Relaxed structures from a DFT study of the reaction AsH3(g) → AsH2* + H* (dissociative adsorption; AsH2 goes to the Si atom and H to the Ge atom) at the two atoms of one dimer (bare Si and bare Ge) on clean Si0.75Ge0.25(001)-2×1, strained to the lattice of Si (−1.0%)

They can include metastable forms and reference structures, such as a clean host or a free molecule. Learned potentials proposed many of the starting structures, and made any amorphous part.

A slab (AsGe28H35Si84), relaxed in r2SCAN+rVV10 with the first 64 atoms held:
148
Lattice="15.3748 0 0 0 15.3748 0 0 0 25" pbc="T T F"
H 1.922 0.796 6.033
H 5.766 0.796 6.033
H 9.609 0.796 6.033
H 13.453 0.758 6
H 1.922 3.047 6.033
H 5.766 3.047 6.033
H 9.609 3.047 6.033
H 13.453 3.085 6
H 1.922 4.64 6.033
H 5.766 4.64 6.033
H 9.609 4.602 6
H 13.453 4.602 6
H 1.922 6.891 6.033
H 5.766 6.891 6.033
H 9.609 6.929 6
H 13.453 6.929 6
H 1.922 8.446 6
H 5.766 8.483 6.033
H 9.609 8.483 6.033
H 13.453 8.483 6.033
H 5.766 10.735 6.033
H 9.609 10.735 6.033
H 13.453 10.735 6.033
H 1.922 10.773 6
H 1.922 12.327 6.033
H 5.766 12.327 6.033
H 9.609 12.327 6.033
H 13.453 12.327 6.033
H 1.922 14.579 6.033
H 5.766 14.579 6.033
H 9.609 14.579 6.033
H 13.453 14.579 6.033
Si 1.922 1.922 7.009
Si 5.766 1.922 7.009
Si 9.609 1.922 7.009
Ge 13.453 1.922 7.009
Si 1.922 5.766 7.009
Si 5.766 5.766 7.009
Ge 9.609 5.766 7.009
Ge 13.453 5.766 7.009
Ge 1.922 9.609 7.009
Si 5.766 9.609 7.009
Si 9.609 9.609 7.009
Si 13.453 9.609 7.009
Si 1.922 13.453 7.009
Si 5.766 13.453 7.009
Si 9.609 13.453 7.009
Si 13.453 13.453 7.009
Si 0 1.922 8.391
Ge 3.844 1.922 8.391
Si 7.687 1.922 8.391
Si 11.531 1.922 8.391
Ge 0 5.766 8.391
Si 3.844 5.766 8.391
Si 7.687 5.766 8.391
Si 11.531 5.766 8.391
Si 0 9.609 8.391
Si 3.844 9.609 8.391
Si 7.687 9.609 8.391
Si 11.531 9.609 8.391
Ge 0 13.453 8.391
Ge 3.844 13.453 8.391
Si 7.687 13.453 8.391
Si 11.531 13.453 8.391
Si 7.611 3.848 9.742
Si 11.562 3.842 9.739
Si 3.895 7.691 9.747
Si 7.66 11.528 9.744
Si 11.536 11.531 9.738
Si 7.675 0.001 9.76
Ge 11.583 0 9.796
Si 15.356 0.025 9.775
Si 15.32 3.817 9.778
Si 3.841 3.867 9.771
Si 0.019 7.715 9.765
Ge 7.673 7.683 9.794
Ge 11.581 7.686 9.78
Si 3.841 11.51 9.764
Si 15.345 11.506 9.768
Ge 3.908 15.371 9.841
Si 1.963 7.695 11.042
Si 9.599 11.517 11.033
Si 1.908 0.01 11.079
Si 1.888 3.84 11.058
Ge 9.583 3.841 11.054
Si 9.641 7.678 11.112
Si 1.902 11.532 11.058
Si 9.598 15.373 11.083
Si 5.728 3.849 11.189
Si 13.421 3.812 11.209
Si 5.751 7.691 11.218
Ge 13.429 11.527 11.234
Ge 5.747 11.558 11.224
Si 13.506 0.008 11.253
Ge 13.526 7.712 11.269
Si 5.841 15.356 11.261
Si 1.908 1.925 12.401
Si 9.593 1.904 12.432
Si 1.909 5.772 12.378
Si 9.633 5.765 12.436
Si 1.921 9.608 12.393
Si 9.634 9.618 12.392
Si 9.59 13.431 12.369
Si 1.92 13.462 12.393
Si 13.403 1.92 12.638
Si 13.492 13.474 12.649
Ge 5.733 1.937 12.654
Ge 13.453 5.719 12.696
Ge 5.736 5.764 12.65
Ge 5.779 9.59 12.693
Si 13.446 9.627 12.72
Si 5.788 13.475 12.69
Si 3.696 1.83 13.943
Si 11.417 1.826 13.933
Si 3.7 5.873 13.932
Si 3.718 9.467 13.943
Si 0.108 9.721 13.941
Si 7.861 9.721 13.911
Si 0.106 13.337 13.929
Si 7.814 13.334 13.932
Si 3.746 13.6 13.91
Ge 11.452 13.558 13.937
Ge 0.044 2.022 13.963
Ge 7.763 2.045 14.036
Si 0.137 5.652 13.956
Ge 7.811 5.696 13.971
Si 11.42 5.867 13.987
Si 11.424 9.49 13.962
Si 10.563 3.848 14.704
Si 2.825 3.853 14.674
Si 0.986 7.693 14.689
Ge 2.87 11.542 14.73
Si 10.529 11.505 14.675
Si 0.977 15.349 14.702
Si 8.697 15.359 14.685
Si 8.559 7.744 14.954
Si 10.911 0.028 15.419
Si 3.212 7.673 15.41
Si 0.572 11.535 15.419
Si 8.307 11.526 15.398
Ge 3.264 0.008 15.536
Si 0.625 3.869 15.451
Ge 8.315 3.878 15.648
Ge 10.976 7.696 15.6
H 5.705 7.794 16.664
As 7.194 7.778 16.951
H 7.302 6.599 17.869
H 7.327 8.914 17.921

A slab (AsGe28H35Si84), relaxed in r2SCAN+rVV10 with the first 64 atoms held:
148
Lattice="15.3748 0 0 0 15.3748 0 0 0 25" pbc="T T F"
H 1.922 0.796 6.033
H 5.766 0.796 6.033
H 9.609 0.796 6.033
H 13.453 0.758 6
H 1.922 3.047 6.033
H 5.766 3.047 6.033
H 9.609 3.047 6.033
H 13.453 3.085 6
H 1.922 4.64 6.033
H 5.766 4.64 6.033
H 9.609 4.602 6
H 13.453 4.602 6
H 1.922 6.891 6.033
H 5.766 6.891 6.033
H 9.609 6.929 6
H 13.453 6.929 6
H 1.922 8.446 6
H 5.766 8.483 6.033
H 9.609 8.483 6.033
H 13.453 8.483 6.033
H 5.766 10.735 6.033
H 9.609 10.735 6.033
H 13.453 10.735 6.033
H 1.922 10.773 6
H 1.922 12.327 6.033
H 5.766 12.327 6.033
H 9.609 12.327 6.033
H 13.453 12.327 6.033
H 1.922 14.579 6.033
H 5.766 14.579 6.033
H 9.609 14.579 6.033
H 13.453 14.579 6.033
Si 1.922 1.922 7.009
Si 5.766 1.922 7.009
Si 9.609 1.922 7.009
Ge 13.453 1.922 7.009
Si 1.922 5.766 7.009
Si 5.766 5.766 7.009
Ge 9.609 5.766 7.009
Ge 13.453 5.766 7.009
Ge 1.922 9.609 7.009
Si 5.766 9.609 7.009
Si 9.609 9.609 7.009
Si 13.453 9.609 7.009
Si 1.922 13.453 7.009
Si 5.766 13.453 7.009
Si 9.609 13.453 7.009
Si 13.453 13.453 7.009
Si 0 1.922 8.391
Ge 3.844 1.922 8.391
Si 7.687 1.922 8.391
Si 11.531 1.922 8.391
Ge 0 5.766 8.391
Si 3.844 5.766 8.391
Si 7.687 5.766 8.391
Si 11.531 5.766 8.391
Si 0 9.609 8.391
Si 3.844 9.609 8.391
Si 7.687 9.609 8.391
Si 11.531 9.609 8.391
Ge 0 13.453 8.391
Ge 3.844 13.453 8.391
Si 7.687 13.453 8.391
Si 11.531 13.453 8.391
Si 7.609 3.848 9.74
Si 11.561 3.842 9.739
Si 3.895 7.691 9.747
Si 7.659 11.528 9.743
Si 11.535 11.531 9.738
Si 7.675 0.001 9.76
Ge 11.584 0 9.796
Si 15.356 0.025 9.775
Si 15.319 3.817 9.777
Si 3.84 3.867 9.771
Si 0.019 7.714 9.765
Ge 7.673 7.684 9.794
Ge 11.582 7.687 9.781
Si 3.841 11.509 9.763
Si 15.344 11.506 9.767
Ge 3.907 15.372 9.841
Si 1.963 7.696 11.041
Si 9.598 11.517 11.032
Si 1.908 0.009 11.079
Si 1.887 3.84 11.057
Ge 9.581 3.842 11.052
Si 9.642 7.679 11.113
Si 1.901 11.531 11.056
Si 9.599 15.372 11.083
Si 5.727 3.85 11.188
Si 13.421 3.812 11.209
Si 5.751 7.691 11.217
Ge 13.429 11.528 11.234
Ge 5.747 11.557 11.223
Si 13.506 0.007 11.253
Ge 13.527 7.713 11.27
Si 5.84 15.356 11.26
Si 1.906 1.924 12.401
Si 9.593 1.905 12.43
Si 1.907 5.773 12.376
Si 9.63 5.765 12.436
Si 1.92 9.609 12.393
Si 9.633 9.62 12.393
Si 9.588 13.431 12.368
Si 1.919 13.46 12.391
Si 13.403 1.92 12.639
Ge 5.735 5.765 12.649
Si 13.492 13.474 12.65
Ge 5.73 1.937 12.651
Ge 13.453 5.718 12.695
Ge 5.778 9.589 12.692
Si 13.447 9.628 12.721
Si 5.786 13.474 12.688
Si 3.696 1.827 13.942
Si 11.416 1.825 13.933
Si 3.698 5.872 13.929
Si 3.718 9.466 13.941
Si 0.109 9.727 13.944
Si 7.858 9.721 13.913
Si 0.107 13.336 13.929
Si 7.81 13.334 13.931
Si 3.747 13.598 13.906
Ge 11.451 13.555 13.937
Ge 0.042 2.023 13.965
Ge 7.759 2.045 14.033
Si 0.136 5.655 13.955
Ge 7.808 5.697 13.973
Si 11.42 5.865 13.985
Si 11.425 9.488 13.96
Si 10.562 3.846 14.707
Si 2.826 3.851 14.67
Si 0.986 7.696 14.689
Ge 2.872 11.541 14.729
Si 10.526 11.502 14.675
Si 0.978 15.35 14.701
Si 8.691 15.358 14.685
Si 8.559 7.744 14.953
Si 10.908 0.026 15.417
Si 0.628 3.872 15.45
Si 3.213 7.672 15.407
Si 0.574 11.537 15.426
Si 8.304 11.526 15.399
Ge 3.267 0.004 15.534
Ge 8.311 3.876 15.646
Ge 10.974 7.693 15.592
H 5.757 7.837 16.769
As 7.253 7.78 16.989
H 7.369 6.577 17.875
H 7.46 8.886 17.979
